Relaxed structures: ZrSeS on PdS2

In the stack, the two sheets are strained by up to about 3% to share a cell.

The stack (Pd12S39Se15Zr15), relaxed in r2SCAN+rVV10:
81
Lattice="11.1263 0 0 -5.5632 16.195 0 0 0 21.4631" pbc="T T F"
S -0.614 3.249 7.01
S 4.944 3.255 6.999
S 2.163 4.845 7.006
S 7.73 4.845 7.008
S -0.616 8.648 7.004
S 4.942 8.652 6.997
S -3.397 10.245 7.008
S 2.16 10.243 6.995
S -0.616 14.049 7.007
S 4.947 14.048 7.009
S -3.398 15.643 7.008
S 2.163 15.64 6.996
Pd 2.784 2.701 7.661
Pd 8.347 2.701 7.66
Pd 0.001 5.395 7.663
Pd 5.563 5.395 7.658
Pd -2.777 8.101 7.657
Pd 2.783 8.101 7.658
Pd 0.003 10.793 7.656
Pd 5.565 10.792 7.657
Pd -2.779 13.499 7.659
Pd 2.781 13.5 7.66
Pd -5.561 16.192 7.664
Pd 0.004 16.193 7.656
S 3.403 0.548 8.284
S 8.952 0.542 8.284
S 0.613 2.15 8.3
S 6.178 2.156 8.277
S 8.96 5.949 8.292
S 3.393 5.952 8.285
S 6.183 7.543 8.257
S 0.611 7.55 8.29
S 3.389 11.348 8.271
S -2.158 11.351 8.278
S 0.61 12.946 8.29
S 6.181 12.935 8.28
S 0.31 4.496 11.433
S 4.021 4.488 11.447
S 7.724 4.492 11.441
S -1.548 7.734 11.44
S 2.17 7.733 11.449
S 0.311 10.966 11.438
S -1.548 14.209 11.435
S 2.169 14.213 11.44
S 5.872 1.245 11.461
S 2.159 1.257 11.455
S 9.588 1.262 11.458
S 5.87 7.732 11.475
S -3.406 10.972 11.453
S 4.024 10.972 11.466
S 5.871 14.217 11.454
Zr 0.31 0.171 12.843
Zr 4.018 0.166 12.844
Zr 7.728 0.166 12.845
Zr 2.164 3.408 12.841
Zr 5.873 3.409 12.843
Zr 9.583 3.409 12.84
Zr 0.31 6.646 12.84
Zr 4.02 6.646 12.847
Zr 7.728 6.646 12.844
Zr -1.545 9.885 12.842
Zr 2.166 9.886 12.845
Zr 5.874 9.886 12.846
Zr -3.401 13.126 12.843
Zr 0.31 13.125 12.836
Zr 4.022 13.128 12.846
Se 0.311 2.33 14.469
Se 4.018 2.325 14.465
Se 7.729 2.327 14.465
Se -1.543 5.567 14.465
Se 2.163 5.565 14.466
Se 5.874 5.561 14.469
Se 0.309 8.804 14.464
Se 4.016 8.804 14.471
Se 7.732 8.804 14.469
Se -1.542 12.044 14.463
Se 2.162 12.045 14.464
Se 5.875 12.046 14.47
Se -3.396 15.282 14.468
Se 0.31 15.278 14.466
Se 4.018 15.283 14.469
